Relaxed structures: SrH2S2

In SrH2S2, a fraction x of the S atoms was replaced by Se. Every composition used one cell of 10 atoms with 4 of these sites, and the atoms and the lattice relaxed.

SrH2S2 (started in P-3m1), relaxed in LDA (GPAW):
{"group": "C2/m", "cell": {"a": 7.835, "b": 4.525, "c": 5.592, "beta": 90.01}, "sites": [["H", "4i", 0.1667, 0.5, 0.4851], ["S", "4i", 0.1667, 0.5, 0.2417], ["Sr", "2a", 0, 0, 0]]}

SrH2S2 (P-3m1), relaxed in r2SCAN+D4 (our DFT code):
{"group": "P-3m1", "cell": {"a": 4.631, "c": 5.888}, "sites": [["H", "2d", "1/3", "2/3", 0.5385], ["S", "2d", "1/3", "2/3", 0.7663], ["Sr", "1a", 0, 0, 0]]}

SrH2S2 (P-3m1), relaxed in HSE06+D3(BJ) (our DFT code):
{"group": "P-3m1", "cell": {"a": 4.594, "c": 5.673}, "sites": [["H", "2d", "1/3", "2/3", 0.4753], ["S", "2d", "1/3", "2/3", 0.2392], ["Sr", "1a", 0, 0, 0]]}

SrH2S2 (started in P-3m1), relaxed in rev-vdW-DF2 (CP2K):
{"group": "C2/m", "cell": {"a": 8.09, "b": 4.672, "c": 5.787, "beta": 90.0}, "sites": [["H", "4i", 0.1667, 0.5, 0.5309], ["S", "4i", 0.1666, 0.5, 0.7658], ["Sr", "2a", 0, 0, 0]]}

Sr2H4SeS3 (Cm), relaxed in rVV10 (our DFT code):
{"group": "Cm", "cell": {"a": 14.233, "b": 4.701, "c": 8.142, "beta": 124.79}, "sites": [["H", "2a", 0.2293, 0.5, 0.3982], ["H", "2a", 0.2499, 0, 0.912], ["H", "2a", 0.2641, 0.5, 0.0967], ["H", "2a", 0.2676, 0, 0.6018], ["S", "2a", 0.1135, 0.5, 0.28], ["S", "2a", 0.38, 0.5, 0.2163], ["S", "2a", 0.3835, 0, 0.7151], ["Se", "2a", 0.1232, 0, 0.7901], ["Sr", "2a", 0.4935, 0, 0.4888], ["Sr", "2a", 0.4954, 0.5, 0.0007]]}

Sr2H4SeS3 (Cm), relaxed in HSE06+D3(BJ) (our DFT code):
{"group": "Cm", "cell": {"a": 13.981, "b": 4.644, "c": 8.045, "beta": 125.07}, "sites": [["H", "2a", 0.2319, 0.5, 0.4018], ["H", "2a", 0.251, 0, 0.9126], ["H", "2a", 0.262, 0.5, 0.0936], ["H", "2a", 0.2655, 0, 0.6001], ["S", "2a", 0.1149, 0.5, 0.2819], ["S", "2a", 0.3791, 0.5, 0.2149], ["S", "2a", 0.3827, 0, 0.7145], ["Se", "2a", 0.1237, 0, 0.7904], ["Sr", "2a", 0.4933, 0, 0.4889], ["Sr", "2a", 0.496, 0.5, 0.0011]]}

SrH2SeS (P3m1), relaxed in r2SCAN+D3(BJ) (our DFT code):
{"group": "P3m1", "cell": {"a": 4.72, "c": 5.94}, "sites": [["H", "1a", 0, 0, 0.5199], ["H", "1b", "1/3", "2/3", 0.4604], ["S", "1b", "1/3", "2/3", 0.2343], ["Se", "1a", 0, 0, 0.7655], ["Sr", "1c", "2/3", "1/3", 0.0199]]}

SrH2SeS (started in P3m1), relaxed in rVV10 (our DFT code):
{"group": "Cm", "cell": {"a": 8.235, "b": 4.756, "c": 5.87, "beta": 90.0}, "sites": [["H", "2a", 0.1667, 0.5, 0.5107], ["H", "2a", 0.3334, 0, 0.4673], ["S", "2a", 0.3334, 0, 0.2364], ["Se", "2a", 0.1666, 0.5, 0.7631], ["Sr", "2a", 0.5, 0.5, 0.0225]]}

SrH2SeS (started in P3m1), relaxed in LDA (GPAW):
{"group": "Cm", "cell": {"a": 8.005, "b": 4.623, "c": 5.674, "beta": 90.0}, "sites": [["H", "2a", 0.1663, 0.5, 0.4986], ["H", "2a", 0.3332, 0, 0.4802], ["S", "2a", 0.3335, 0, 0.2399], ["Se", "2a", 0.1668, 0.5, 0.7596], ["Sr", "2a", 0.0002, 0, 0.0217]]}

SrH2SeS (P3m1), relaxed in r2SCAN+D4 (our DFT code):
{"group": "P3m1", "cell": {"a": 4.731, "c": 5.991}, "sites": [["H", "1b", "1/3", "2/3", 0.5241], ["H", "1c", "2/3", "1/3", 0.4563], ["S", "1c", "2/3", "1/3", 0.2322], ["Se", "1b", "1/3", "2/3", 0.7677], ["Sr", "1a", 0, 0, 0.0197]]}

SrH2SeS (started in P3m1), relaxed in HSE06+D3(BJ) (our DFT code):
{"group": "Cm", "cell": {"a": 8.124, "b": 4.69, "c": 5.749, "beta": 90.01}, "sites": [["H", "2a", 0.1666, 0.5, 0.5284], ["H", "2a", 0.3334, 0, 0.4925], ["S", "2a", 0.1667, 0.5, 0.7617], ["Se", "2a", 0.3334, 0, 0.239], ["Sr", "2a", 0, 0, 0.9785]]}

SrH2SeS (started in P3m1), relaxed in rev-vdW-DF2 (CP2K):
{"group": "Cm", "cell": {"a": 8.269, "b": 4.776, "c": 5.877, "beta": 90.0}, "sites": [["H", "2a", 0.1667, 0.5, 0.5143], ["H", "2a", 0.3334, 0, 0.4646], ["S", "2a", 0.3334, 0, 0.2331], ["Se", "2a", 0.1666, 0.5, 0.7672], ["Sr", "2a", 0.5, 0.5, 0.0209]]}

Sr2H4Se3S (Cm), relaxed in rVV10 (our DFT code):
{"group": "Cm", "cell": {"a": 14.505, "b": 4.817, "c": 8.325, "beta": 124.97}, "sites": [["H", "2a", 0.2388, 0, 0.5796], ["H", "2a", 0.2457, 0.5, 0.0669], ["H", "2a", 0.2552, 0, 0.9112], ["H", "2a", 0.2711, 0.5, 0.4472], ["S", "2a", 0.385, 0.5, 0.5545], ["Se", "2a", 0.1141, 0, 0.4485], ["Se", "2a", 0.1214, 0.5, 0.9561], ["Se", "2a", 0.3799, 0, 0.0452], ["Sr", "2a", 0.4902, 0, 0.4981], ["Sr", "2a", 0.4986, 0.5, 0.9928]]}

Sr2H4Se3S (Cm), relaxed in HSE06+D3(BJ) (our DFT code):
{"group": "Cm", "cell": {"a": 14.21, "b": 4.747, "c": 8.205, "beta": 125.2}, "sites": [["H", "2a", 0.2411, 0, 0.5822], ["H", "2a", 0.2479, 0.5, 0.069], ["H", "2a", 0.2533, 0, 0.9096], ["H", "2a", 0.2681, 0.5, 0.4449], ["S", "2a", 0.3835, 0.5, 0.5531], ["Se", "2a", 0.1155, 0, 0.4499], ["Se", "2a", 0.1226, 0.5, 0.9567], ["Se", "2a", 0.3789, 0, 0.0438], ["Sr", "2a", 0.4902, 0, 0.4974], ["Sr", "2a", 0.499, 0.5, 0.9934]]}

SrH2Se2 (C2/m), relaxed in r2SCAN+D3(BJ) (our DFT code):
{"group": "C2/m", "cell": {"a": 8.353, "b": 4.823, "c": 6.067, "beta": 90.01}, "sites": [["H", "4i", 0.1666, 0.5, 0.5266], ["Se", "4i", 0.1666, 0.5, 0.7674], ["Sr", "2a", 0, 0, 0]]}

SrH2Se2 (C2/m), relaxed in rVV10 (our DFT code):
{"group": "C2/m", "cell": {"a": 8.431, "b": 4.869, "c": 5.984, "beta": 90.0}, "sites": [["H", "4i", 0.1666, 0.5, 0.5169], ["Se", "4i", 0.1666, 0.5, 0.7649], ["Sr", "2a", 0, 0, 0]]}

SrH2Se2 (C2/m), relaxed in LDA (GPAW):
{"group": "C2/m", "cell": {"a": 8.178, "b": 4.725, "c": 5.789, "beta": 90.02}, "sites": [["H", "4i", 0.1667, 0.5, 0.4948], ["Se", "4i", 0.1666, 0.5, 0.2385], ["Sr", "2a", 0, 0, 0]]}

SrH2Se2 (C2/m), relaxed in r2SCAN+D4 (our DFT code):
{"group": "C2/m", "cell": {"a": 8.375, "b": 4.837, "c": 6.124, "beta": 90.01}, "sites": [["H", "4i", 0.1668, 0.5, 0.4689], ["Se", "4i", 0.1667, 0.5, 0.2302], ["Sr", "2a", 0, 0, 0]]}

SrH2Se2 (C2/m), relaxed in HSE06+D3(BJ) (our DFT code):
{"group": "C2/m", "cell": {"a": 8.302, "b": 4.791, "c": 5.843, "beta": 90.01}, "sites": [["H", "4i", 0.1666, 0.5, 0.5122], ["Se", "4i", 0.1667, 0.5, 0.7621], ["Sr", "2a", 0, 0, 0]]}

SrH2Se2 (C2/m), relaxed in rev-vdW-DF2 (CP2K):
{"group": "C2/m", "cell": {"a": 8.454, "b": 4.886, "c": 6.003, "beta": 90.07}, "sites": [["H", "4i", 0.1671, 0.5, 0.4789], ["Se", "4i", 0.1667, 0.5, 0.2311], ["Sr", "2a", 0, 0, 0]]}
